Relaxed structures from a DFT study of interstitial H near the interface of SiO2 on Si(001) (model 3)

They can include metastable forms and reference structures, such as a clean host or a free molecule. Learned potentials proposed many of the starting structures, and made any amorphous part.

A periodic cell (H7O69Si133, charge -1), relaxed in r2SCAN:
209
Lattice="10.8886 0 0 0 10.8886 0 0.5359 0.1607 30.0152" pbc="T T T"
O 2.82 8.2 0.137
O 8.328 2.712 0.234
Si 4.402 4.12 0.622
Si 1.663 7.109 0.596
Si 3.939 9.323 0.615
Si 1.287 1.303 0.706
Si 9.146 9.108 0.734
Si 7.253 1.572 0.763
Si 9.438 3.784 0.827
Si 7.459 7.387 0.759
Si 2.825 5.42 1.84
Si 5.585 8.219 1.934
Si 2.834 0.044 1.954
Si 5.68 2.781 2.043
Si 8.331 5.528 1.961
Si 0.098 8.216 1.958
Si 8.305 10.853 2.086
Si 0.052 2.632 2.171
Si 4.235 1.392 3.319
Si 1.499 4.097 3.319
Si 4.231 6.77 3.254
Si 1.465 9.575 3.336
Si 6.991 4.17 3.39
Si 9.725 6.798 3.371
Si 6.851 9.572 3.403
Si 9.64 1.272 3.509
Si 2.863 8.162 4.626
Si 2.868 2.745 4.688
Si 0.175 5.443 4.735
Si 5.569 5.475 4.716
Si 8.291 8.174 4.687
Si 5.542 0.048 4.759
Si 8.302 2.743 4.75
Si 0.155 10.853 4.808
Si 1.515 1.38 6.087
Si 6.928 1.398 6.107
Si 4.223 4.1 6.073
Si 9.692 4.079 6.091
Si 1.537 6.826 6.063
Si 6.942 6.826 6.078
Si 4.186 9.521 6.057
Si 9.645 9.5 6.107
Si 8.311 5.443 7.424
Si 2.88 5.468 7.444
Si 0.146 8.151 7.437
Si 5.571 8.188 7.433
Si 2.85 10.887 7.436
Si 8.3 10.903 7.449
Si 0.151 2.721 7.46
Si 5.576 2.753 7.455
Si 4.213 1.372 8.78
Si 9.668 1.363 8.83
Si 1.518 4.091 8.794
Si 6.96 4.097 8.814
Si 4.24 6.822 8.829
Si 9.683 6.783 8.787
Si 1.488 9.529 8.805
Si 6.925 9.549 8.803
Si 8.299 8.146 10.111
Si 2.879 2.734 10.152
Si 8.305 2.733 10.195
Si 11.043 5.428 10.153
Si 5.62 5.456 10.186
Si 2.857 8.188 10.18
Si 5.559 10.928 10.151
Si 11.031 10.882 10.185
Si 1.536 1.37 11.516
Si 6.89 1.391 11.544
Si 4.251 4.082 11.528
Si 9.698 4.089 11.547
Si 1.513 6.774 11.52
Si 9.634 9.482 11.483
Si 4.213 9.587 11.53
Si 6.989 6.817 11.551
Si 10.988 8.109 12.834
Si 5.584 8.204 12.835
Si 8.221 10.82 12.799
Si 11.076 2.715 12.873
Si 2.938 5.46 12.885
Si 8.366 5.457 12.938
Si 2.863 10.932 12.938
Si 5.566 2.765 12.978
Si 9.612 1.283 14.051
Si 1.51 9.412 14.124
Si 1.592 4.075 14.228
Si 4.234 6.932 14.232
Si 6.974 4.154 14.32
Si 6.894 9.518 14.268
Si 4.226 1.39 14.391
Si 9.724 6.796 14.358
Si 10.925 10.718 15.353
Si 8.33 2.612 15.485
Si 11.158 5.388 15.631
Si 5.77 5.768 15.613
Si 2.617 7.973 15.579
Si 8.286 8.177 15.645
Si 3.066 2.978 15.742
Si 5.548 10.84 15.718
O 1.079 0.869 16.081
Si 10.055 3.6 16.675
Si 3.895 9.493 16.797
Si 7.265 1.096 16.924
Si 4.279 4.609 16.858
Si 9.448 9.735 16.892
Si 0.801 2.011 17.195
O 2.312 2.631 17.216
Si 6.91 7.123 17.243
O 8.381 10.877 17.418
O 3.162 5.617 17.519
Si 1.536 5.819 17.571
H 3.065 10.464 17.575
H 9.643 3.99 18.037
O 5.105 3.918 18.081
O 10.037 9.003 18.246
O 6.847 1.944 18.267
O 1.114 7.2 18.347
Si 5.326 8.525 18.328
O 11.209 1.229 18.536
H 1.088 4.74 18.492
Si 6.377 3.362 18.881
O 7.594 4.441 18.943
O 9.557 6.455 18.978
Si 10.622 7.693 19.008
Si 7.982 6.022 19.122
O 5.911 9.836 19.177
O 4.788 7.504 19.523
Si 10.912 1.255 20.112
O 5.864 3.113 20.385
O 9.319 1.201 20.471
O 10.979 8.149 20.524
O 0.658 2.616 20.678
O 7.693 6.336 20.715
Si 5.621 10.414 20.663
O 4.634 0.803 20.752
O 0.68 10.798 20.756
O 3.261 2.999 20.997
Si 4.564 7.68 21.114
Si 4.715 2.353 21.215
O 7.02 10.904 21.29
O 1.576 4.986 21.395
Si 10.908 9.481 21.43
Si 1.781 3.366 21.548
O 3.031 7.286 21.465
O 4.918 9.216 21.514
Si 8.561 0.299 21.592
O 9.335 9.772 21.706
O 5.5 6.7 21.995
Si 6.996 6.122 22.16
Si 2.319 6.101 22.298
O 6.971 4.565 22.638
O 5.197 2.532 22.762
O 0.778 9.223 22.83
O 8.663 1.056 23.012
O 1.537 2.846 23.059
O 3.456 5.274 23.103
O 1.338 6.726 23.414
O 7.71 6.969 23.351
Si 6.18 3.515 23.596
H 1.995 3.267 23.793
Si 0.661 8.083 23.962
O 10.017 7.751 24.26
Si 8.06 1.241 24.487
O 7.165 2.59 24.487
Si 3.9 5.146 24.638
O 5.315 4.385 24.657
Si 8.576 7.223 24.689
O 7.183 10.813 24.903
O 2.728 4.232 25.302
O 4.024 6.597 25.327
O 1.349 8.596 25.316
O 9.311 1.452 25.495
O 8.716 5.821 25.508
O 7.947 8.371 25.657
O 5.433 8.843 25.714
H 2.818 10.596 25.833
Si 6.882 9.568 25.905
O 0.754 2.693 26.151
Si 4.54 7.675 26.419
Si 2.143 9.443 26.438
Si 10.147 2.24 26.624
Si 2.031 3.574 26.601
O 9.352 3.616 26.974
Si 8.969 5.197 26.981
O 3.256 8.421 27.07
O 3.125 2.623 27.312
O 5.298 4.157 27.407
O 6.935 10.192 27.407
O 5.404 6.84 27.518
O 1.633 4.783 27.586
O 1.106 9.982 27.56
O 5.375 1.449 27.727
O 10.187 6.034 27.679
O 7.606 5.37 27.826
O 10.335 1.191 27.853
Si 4.572 2.824 27.999
Si 6.022 5.451 28.09
Si 6.157 0.234 28.48
Si 0.578 5.534 28.55
Si 11.015 10.782 28.568
O 9.914 9.747 29.168
O 1.378 6.734 29.279
H 7.709 7.31 29.34
O 5.104 10.19 29.285
O 7.217 0.933 29.471
O 4.415 3.119 29.585
O 10.908 4.454 29.603
H 2.347 2.395 29.719
O 5.76 5.365 29.693
O 0.933 0.367 29.881

A periodic cell (H7O69Si133, charge -1), relaxed in r2SCAN:
209
Lattice="10.8886 0 0 0 10.8886 0 0.5359 0.1607 30.0152" pbc="T T T"
O 2.801 8.189 0.14
O 8.307 2.7 0.235
Si 4.388 4.106 0.624
Si 1.647 7.098 0.6
Si 3.921 9.312 0.618
Si 1.276 1.286 0.71
Si 9.131 9.099 0.742
Si 7.236 1.558 0.764
Si 9.419 3.773 0.825
Si 7.442 7.378 0.766
Si 2.809 5.408 1.844
Si 5.566 8.21 1.94
Si 2.819 0.031 1.964
Si 5.663 2.768 2.048
Si 8.312 5.517 1.966
Si 0.082 8.204 1.966
Si 8.288 10.844 2.093
Si 10.92 2.617 2.17
Si 4.217 1.383 3.327
Si 1.478 4.085 3.32
Si 4.211 6.761 3.262
Si 1.447 9.564 3.346
Si 6.972 4.159 3.397
Si 9.705 6.787 3.376
Si 6.831 9.564 3.41
Si 9.62 1.266 3.518
Si 2.843 8.151 4.641
Si 2.847 2.736 4.693
Si 0.153 5.432 4.739
Si 5.548 5.466 4.723
Si 8.271 8.165 4.692
Si 5.523 0.04 4.769
Si 8.282 2.736 4.763
Si 0.136 10.845 4.816
Si 1.496 1.373 6.095
Si 6.906 1.391 6.12
Si 4.2 4.092 6.08
Si 9.672 4.074 6.104
Si 1.51 6.813 6.073
Si 6.921 6.82 6.085
Si 4.166 9.516 6.069
Si 9.623 9.492 6.114
Si 8.288 5.441 7.436
Si 11.01 8.144 7.448
Si 5.552 8.183 7.443
Si 0.132 2.713 7.471
Si 5.552 2.747 7.466
Si 2.853 5.454 7.454
Si 2.831 10.884 7.45
Si 8.28 10.894 7.459
Si 4.192 1.371 8.801
Si 9.647 1.356 8.838
Si 1.499 4.075 8.817
Si 6.934 4.095 8.824
Si 4.21 6.818 8.828
Si 9.657 6.781 8.807
Si 1.464 9.525 8.813
Si 6.905 9.545 8.818
Si 8.276 8.148 10.137
Si 2.862 2.724 10.191
Si 8.281 2.725 10.198
Si 11.016 5.417 10.166
Si 5.579 5.455 10.186
Si 2.836 8.186 10.184
Si 5.543 10.927 10.168
Si 11.013 10.88 10.196
Si 1.495 6.767 11.519
Si 9.614 9.497 11.506
Si 4.188 9.587 11.54
Si 1.512 1.35 11.553
Si 6.87 1.398 11.562
Si 4.239 4.086 11.559
Si 9.67 4.073 11.556
Si 6.941 6.813 11.551
Si 10.956 8.084 12.83
Si 8.208 10.846 12.831
Si 11.055 2.715 12.898
Si 2.892 5.45 12.906
Si 8.291 5.423 12.916
Si 5.566 8.224 12.851
Si 5.554 2.764 13.011
Si 2.876 10.935 12.979
Si 9.589 1.31 14.105
Si 1.452 9.419 14.121
Si 4.267 6.877 14.231
Si 1.575 4.053 14.265
Si 9.631 6.775 14.293
Si 6.871 9.547 14.29
Si 4.179 1.461 14.446
Si 6.95 4.149 14.375
Si 10.916 10.734 15.377
Si 2.8 8.154 15.549
Si 8.352 2.658 15.584
Si 11.06 5.398 15.558
Si 8.259 8.169 15.615
Si 5.723 5.73 15.674
Si 5.58 10.945 15.733
Si 3.131 3.119 15.844
O 1.091 0.858 16.101
Si 10.122 3.638 16.767
Si 1.742 6.52 16.889
Si 3.996 9.632 16.895
Si 9.459 9.679 16.861
Si 7.326 1.094 17.031
Si 0.851 2.009 17.214
Si 4.374 4.696 17.198
Si 6.901 7.123 17.224
O 2.355 2.608 17.269
O 2.865 5.486 17.39
O 8.404 10.808 17.388
O 5.329 3.319 17.61
H 3.085 10.541 17.647
H 9.762 4.014 18.149
O 1.052 7.16 18.223
O 10.005 8.947 18.224
Si 5.389 8.543 18.374
O 11.192 1.229 18.534
O 7.105 1.79 18.502
H 4.849 5.379 18.467
Si 6.417 3.235 18.794
O 7.554 4.409 18.854
O 9.526 6.398 18.959
Si 10.594 7.625 18.955
Si 7.94 5.981 19.077
O 6.032 9.81 19.24
O 4.731 7.584 19.543
Si 10.89 1.225 20.111
O 5.713 3.221 20.246
O 9.305 1.159 20.49
O 11.009 8.081 20.459
O 4.666 0.82 20.655
O 0.606 2.594 20.695
O 7.643 6.3 20.667
Si 5.645 10.425 20.69
O 0.664 10.751 20.719
O 3.19 2.944 20.988
Si 4.678 2.369 21.13
Si 4.535 7.719 21.139
O 1.56 4.974 21.389
Si 10.897 9.414 21.364
O 7.004 10.917 21.4
O 3.014 7.292 21.496
O 4.882 9.26 21.538
Si 8.575 0.235 21.608
Si 1.732 3.35 21.556
O 9.313 9.682 21.613
O 5.495 6.745 22.002
Si 6.976 6.12 22.129
Si 2.308 6.083 22.3
O 6.938 4.562 22.599
O 5.203 2.52 22.664
O 0.747 9.167 22.776
O 8.77 0.923 23.056
O 1.484 2.854 23.073
O 3.452 5.247 23.091
O 7.732 6.941 23.316
O 1.327 6.693 23.428
Si 6.172 3.48 23.535
H 1.945 3.28 23.803
Si 0.649 8.063 23.943
O 10.012 7.739 24.282
O 7.183 2.541 24.379
Si 8.074 1.194 24.476
O 5.298 4.303 24.629
Si 3.902 5.103 24.623
Si 8.564 7.2 24.674
O 7.162 10.795 24.909
O 2.716 4.215 25.299
O 4.054 6.55 25.315
O 1.355 8.626 25.268
O 9.28 1.44 25.528
O 8.698 5.8 25.502
O 7.914 8.342 25.638
O 5.406 8.828 25.719
Si 6.859 9.545 25.903
H 2.837 10.587 25.876
O 0.739 2.682 26.157
Si 4.526 7.644 26.413
Si 2.135 9.426 26.432
Si 10.134 2.23 26.639
Si 2.019 3.562 26.601
O 9.342 3.608 26.987
Si 8.957 5.188 26.978
O 3.223 8.369 27.051
O 3.115 2.613 27.313
O 5.292 4.143 27.406
O 6.917 10.166 27.409
O 5.388 6.826 27.527
O 1.081 9.951 27.548
O 1.621 4.771 27.589
O 5.366 1.434 27.727
O 10.178 6.028 27.672
O 7.596 5.366 27.827
O 10.335 1.181 27.867
Si 4.564 2.811 27.998
Si 6.012 5.439 28.093
Si 6.143 0.216 28.479
Si 0.563 5.523 28.548
Si 11.011 10.762 28.568
O 9.905 9.739 29.178
O 1.361 6.721 29.284
H 7.691 7.304 29.347
O 5.084 10.179 29.288
O 7.203 0.913 29.474
O 4.407 3.106 29.584
O 10.885 4.446 29.601
H 2.337 2.388 29.734
O 5.751 5.349 29.697
O 0.948 0.339 29.873

A periodic cell (H7O69Si133, charge -1), relaxed in r2SCAN:
209
Lattice="10.8886 0 0 0 10.8886 0 0.5359 0.1607 30.0152" pbc="T T T"
O 2.812 8.206 0.131
O 8.321 2.717 0.232
Si 4.41 4.113 0.633
Si 1.659 7.113 0.592
Si 3.933 9.328 0.609
Si 1.288 1.309 0.712
Si 9.147 9.111 0.733
Si 7.252 1.573 0.766
Si 9.433 3.788 0.821
Si 7.457 7.391 0.754
Si 2.823 5.422 1.833
Si 5.58 8.224 1.926
Si 2.834 0.049 1.955
Si 8.326 5.533 1.956
Si 0.096 8.219 1.959
Si 5.683 2.78 2.055
Si 8.306 10.856 2.084
Si 0.046 2.638 2.168
Si 4.225 6.776 3.247
Si 4.229 1.396 3.321
Si 1.493 4.104 3.312
Si 1.461 9.582 3.335
Si 6.99 4.178 3.392
Si 9.718 6.803 3.367
Si 6.844 9.578 3.396
Si 9.634 1.28 3.507
Si 2.857 8.167 4.623
Si 2.858 2.753 4.683
Si 0.168 5.448 4.728
Si 5.561 5.484 4.711
Si 8.282 8.181 4.68
Si 5.536 0.052 4.755
Si 8.298 2.75 4.75
Si 0.149 10.862 4.806
Si 1.505 1.392 6.084
Si 6.918 1.406 6.1
Si 4.211 4.11 6.066
Si 9.688 4.087 6.088
Si 1.525 6.831 6.055
Si 6.933 6.837 6.072
Si 4.178 9.529 6.053
Si 9.633 9.511 6.1
Si 5.564 2.762 7.443
Si 2.865 5.474 7.438
Si 8.304 5.452 7.412
Si 0.133 8.16 7.425
Si 5.562 8.198 7.429
Si 2.841 10.898 7.429
Si 8.288 10.914 7.443
Si 0.142 2.732 7.462
Si 4.2 1.387 8.772
Si 9.65 1.375 8.825
Si 1.507 4.102 8.801
Si 6.948 4.108 8.795
Si 4.222 6.834 8.816
Si 9.671 6.795 8.777
Si 1.472 9.541 8.79
Si 6.913 9.563 8.799
Si 5.544 0.057 10.145
Si 8.291 8.16 10.102
Si 2.873 2.743 10.157
Si 8.284 2.748 10.185
Si 11.025 5.444 10.153
Si 5.602 5.466 10.16
Si 2.839 8.202 10.165
Si 11.015 10.888 10.17
Si 1.509 1.377 11.504
Si 6.869 1.41 11.54
Si 4.253 4.101 11.52
Si 9.672 4.105 11.537
Si 1.5 6.797 11.515
Si 6.966 6.827 11.52
Si 9.622 9.497 11.479
Si 4.186 9.606 11.516
Si 10.956 8.109 12.841
Si 5.58 8.235 12.8
Si 8.213 10.847 12.784
Si 11.048 2.721 12.852
Si 2.908 5.458 12.866
Si 8.322 5.473 12.917
Si 2.845 10.953 12.936
Si 5.558 2.79 12.985
Si 9.57 1.329 14.045
Si 1.422 9.483 14.13
Si 1.539 4.092 14.203
Si 4.282 6.897 14.18
Si 6.885 9.539 14.24
Si 6.987 4.152 14.336
Si 9.679 6.79 14.341
Si 4.179 1.438 14.385
Si 10.867 10.803 15.392
Si 8.447 2.729 15.533
Si 2.807 8.185 15.48
Si 11.051 5.324 15.608
Si 5.77 5.758 15.626
Si 8.261 8.204 15.632
Si 2.988 3.01 15.75
Si 5.581 10.927 15.655
O 0.973 0.986 16.119
Si 4.2 4.654 16.84
Si 1.753 6.574 16.828
Si 7.271 1.205 16.879
Si 4.002 9.635 16.855
Si 9.384 9.787 16.898
Si 9.922 3.808 16.995
Si 0.677 2.16 17.227
O 2.228 2.719 17.219
Si 6.914 7.127 17.242
O 3.026 5.68 17.378
O 8.322 10.937 17.418
H 3.086 10.568 17.572
O 4.981 4.05 18.141
O 1.059 7.284 18.128
O 6.709 2.021 18.187
O 9.952 9.033 18.248
Si 5.364 8.531 18.361
O 11.194 1.292 18.568
Si 6.271 3.417 18.872
Si 10.613 7.704 18.919
O 7.512 4.458 18.971
H 0.749 4.555 19.003
H 1.488 4.628 18.967
O 9.566 6.461 18.953
Si 7.999 6.011 19.106
O 5.961 9.804 19.247
O 4.739 7.506 19.502
Si 10.873 1.229 20.132
O 5.782 3.1 20.369
O 11.064 8.111 20.424
O 9.275 1.12 20.473
O 7.731 6.35 20.703
Si 5.619 10.368 20.73
O 0.665 10.757 20.723
O 4.639 0.761 20.79
O 0.579 2.549 20.829
O 3.201 2.919 21.038
Si 4.534 7.632 21.105
Si 4.678 2.319 21.233
Si 10.925 9.412 21.367
O 7.005 10.829 21.405
O 3.018 7.19 21.46
O 4.867 9.166 21.533
Si 8.572 0.194 21.608
O 1.533 4.899 21.553
O 9.339 9.656 21.635
Si 1.743 3.277 21.658
O 5.509 6.662 21.949
Si 7.012 6.109 22.133
Si 2.334 6.037 22.364
O 6.987 4.547 22.601
O 5.195 2.521 22.765
O 0.785 9.149 22.772
O 8.762 0.912 23.042
O 3.511 5.233 23.133
O 1.582 2.731 23.17
O 7.701 6.953 23.344
O 1.404 6.707 23.499
Si 6.215 3.492 23.568
H 2.058 3.173 23.88
Si 0.67 8.067 23.958
O 10.026 7.714 24.241
O 7.234 2.554 24.403
Si 8.107 1.195 24.478
O 5.38 4.347 24.669
Si 3.961 5.106 24.664
Si 8.578 7.206 24.676
O 7.19 10.805 24.922
O 2.787 4.2 25.336
O 4.08 6.562 25.341
O 1.323 8.659 25.298
O 9.333 1.434 25.509
O 8.71 5.806 25.501
O 7.959 8.359 25.648
O 5.443 8.834 25.734
Si 6.895 9.553 25.916
H 2.851 10.599 25.857
O 0.767 2.699 26.167
Si 4.551 7.661 26.43
Si 2.149 9.45 26.436
Si 10.16 2.237 26.632
Si 2.049 3.567 26.624
O 9.353 3.608 26.972
Si 8.968 5.188 26.974
O 3.242 8.392 27.047
O 3.123 2.607 27.354
O 5.287 4.16 27.42
O 6.949 10.177 27.42
O 1.647 4.788 27.593
O 5.405 6.844 27.552
O 1.124 9.987 27.57
O 5.394 1.449 27.721
O 10.19 6.028 27.665
O 7.607 5.362 27.824
O 10.35 1.196 27.868
Si 4.581 2.815 28.013
Si 6.026 5.448 28.102
Si 6.163 0.229 28.479
Si 0.578 5.536 28.545
Si 11.027 10.783 28.575
O 9.923 9.748 29.168
O 1.366 6.741 29.279
H 7.709 7.314 29.334
O 5.096 10.194 29.277
O 7.215 0.927 29.479
O 4.439 3.1 29.602
O 10.903 4.456 29.597
H 2.347 2.406 29.728
O 5.776 5.353 29.708
O 0.941 0.365 29.892

A periodic cell (H7O69Si133, charge -1), relaxed in r2SCAN:
209
Lattice="10.8886 0 0 0 10.8886 0 0.5359 0.1607 30.0152" pbc="T T T"
O 2.815 8.197 0.14
O 8.325 2.71 0.236
Si 4.399 4.113 0.637
Si 1.658 7.106 0.599
Si 3.938 9.318 0.618
Si 1.294 1.296 0.716
Si 9.147 9.108 0.74
Si 7.252 1.57 0.768
Si 9.439 3.782 0.824
Si 7.457 7.387 0.764
Si 2.816 5.417 1.848
Si 5.58 8.216 1.941
Si 2.839 0.041 1.964
Si 8.329 5.527 1.963
Si 0.096 8.214 1.967
Si 5.68 2.779 2.054
Si 8.302 10.851 2.092
Si 0.046 2.626 2.173
Si 4.231 1.394 3.33
Si 1.488 4.094 3.327
Si 4.222 6.77 3.262
Si 1.461 9.577 3.345
Si 6.987 4.173 3.397
Si 9.717 6.798 3.378
Si 6.843 9.574 3.41
Si 9.631 1.274 3.516
Si 2.854 8.162 4.638
Si 2.859 2.746 4.697
Si 0.161 5.441 4.744
Si 5.56 5.478 4.724
Si 8.281 8.176 4.696
Si 5.535 0.05 4.769
Si 8.293 2.746 4.758
Si 0.147 10.857 4.816
Si 1.502 1.385 6.098
Si 6.917 1.404 6.116
Si 4.211 4.105 6.082
Si 9.675 4.082 6.105
Si 1.521 6.826 6.07
Si 6.929 6.832 6.089
Si 4.175 9.527 6.068
Si 9.633 9.506 6.116
Si 8.293 5.449 7.439
Si 5.558 8.196 7.446
Si 11.02 8.154 7.445
Si 2.835 10.891 7.449
Si 0.137 2.727 7.474
Si 5.564 2.759 7.464
Si 2.862 5.47 7.454
Si 8.288 10.911 7.459
Si 4.192 1.387 8.787
Si 9.655 1.369 8.844
Si 1.497 4.102 8.813
Si 6.939 4.106 8.831
Si 4.216 6.831 8.835
Si 9.667 6.791 8.801
Si 1.471 9.53 8.817
Si 6.911 9.561 8.815
Si 8.289 8.16 10.124
Si 5.54 0.057 10.154
Si 2.859 2.744 10.168
Si 8.298 2.748 10.206
Si 11.021 5.44 10.179
Si 5.582 5.467 10.194
Si 2.835 8.187 10.199
Si 11.014 10.879 10.198
Si 1.507 1.38 11.525
Si 6.872 1.412 11.538
Si 6.966 6.824 11.541
Si 9.619 9.491 11.514
Si 4.19 9.601 11.53
Si 4.214 4.103 11.551
Si 9.682 4.104 11.578
Si 1.489 6.783 11.56
Si 5.585 8.235 12.819
Si 8.209 10.859 12.799
Si 11.043 2.7 12.9
Si 2.87 5.437 12.944
Si 8.306 5.461 12.946
Si 10.954 8.102 12.89
Si 2.852 10.955 12.944
Si 5.576 2.81 12.965
Si 9.512 1.364 14.086
Si 4.28 6.904 14.198
Si 1.424 9.502 14.158
Si 4.245 1.431 14.345
Si 1.534 4.021 14.318
Si 6.891 9.55 14.255
Si 7.001 4.112 14.362
Si 9.644 6.781 14.388
Si 10.846 10.842 15.386
Si 2.856 8.246 15.5
Si 8.547 2.85 15.606
Si 5.78 5.756 15.619
Si 5.64 0.085 15.669
Si 11.088 5.389 15.673
Si 8.271 8.245 15.664
Si 3.119 2.944 15.779
O 0.928 1.099 16.037
Si 7.339 1.294 16.843
Si 1.804 6.653 16.832
Si 4.216 4.679 16.862
Si 4.04 9.702 16.854
Si 9.401 9.838 16.931
Si 6.895 7.156 17.231
O 2.566 2.396 17.276
O 8.352 0.112 17.429
Si 0.971 2.027 17.358
O 3.016 5.681 17.385
Si 10.725 4.02 17.541
H 3.101 10.605 17.576
O 1.071 7.339 18.13
O 6.717 2.074 18.156
O 4.987 4.112 18.185
H 9.484 3.817 18.29
O 9.958 9.079 18.288
Si 5.362 8.556 18.355
O 0.48 1.063 18.584
H 0.767 4.634 18.555
Si 6.293 3.458 18.861
O 7.53 4.515 18.927
O 9.556 6.495 18.904
Si 10.62 7.734 18.923
Si 7.98 6.077 19.106
O 6.014 9.795 19.247
O 4.72 7.54 19.499
Si 10.984 1.144 20.146
O 5.857 3.12 20.372
O 11.061 8.095 20.446
O 9.381 1.071 20.464
O 0.675 2.535 20.708
O 7.756 6.375 20.716
Si 5.68 10.37 20.723
O 4.709 0.769 20.774
O 0.756 10.717 20.838
O 3.271 2.918 21.008
Si 4.55 7.656 21.106
Si 4.748 2.325 21.218
O 1.606 4.913 21.422
Si 10.967 9.371 21.43
O 7.074 10.831 21.383
O 3.034 7.234 21.494
O 4.925 9.179 21.541
Si 8.635 0.192 21.614
Si 1.8 3.292 21.571
O 9.39 9.652 21.703
O 5.515 6.654 21.926
Si 7.02 6.119 22.138
Si 2.356 6.024 22.323
O 7.013 4.558 22.606
O 5.241 2.519 22.757
O 0.821 9.073 22.828
O 8.786 0.953 23.03
O 1.567 2.779 23.087
O 3.521 5.21 23.104
O 7.679 6.965 23.363
O 1.385 6.611 23.472
Si 6.242 3.499 23.572
H 2.035 3.203 23.812
Si 0.678 7.966 23.987
O 10.029 7.633 24.249
O 7.256 2.565 24.418
Si 8.127 1.202 24.473
Si 3.965 5.104 24.642
O 5.388 4.351 24.659
Si 8.566 7.187 24.695
O 7.213 10.804 24.904
O 2.792 4.2 25.319
O 4.082 6.565 25.313
O 1.325 8.512 25.349
O 9.35 1.421 25.511
O 8.664 5.788 25.527
O 7.986 8.369 25.655
O 5.466 8.825 25.709
H 2.792 10.533 25.785
Si 6.91 9.558 25.905
O 0.775 2.699 26.148
Si 4.575 7.652 26.408
Si 2.143 9.388 26.433
Si 10.178 2.226 26.631
Si 2.055 3.57 26.609
O 9.364 3.592 26.979
Si 8.965 5.168 26.992
O 3.281 8.387 27.052
O 3.124 2.609 27.344
O 5.296 4.146 27.42
O 6.947 10.183 27.409
O 5.438 6.826 27.517
O 1.647 4.788 27.581
O 1.129 9.948 27.567
O 5.382 1.437 27.731
O 10.191 6.017 27.665
O 10.383 1.182 27.861
O 7.619 5.327 27.867
Si 4.578 2.81 28.016
Si 6.031 5.434 28.105
Si 6.164 0.223 28.482
Si 0.582 5.528 28.544
Si 11.044 10.762 28.573
O 9.929 9.743 29.174
O 1.371 6.732 29.281
H 7.702 7.313 29.345
O 5.11 10.178 29.287
O 7.22 0.925 29.477
O 4.429 3.101 29.603
O 10.908 4.448 29.597
H 2.345 2.398 29.734
O 5.749 5.362 29.706
O 0.967 0.342 29.886
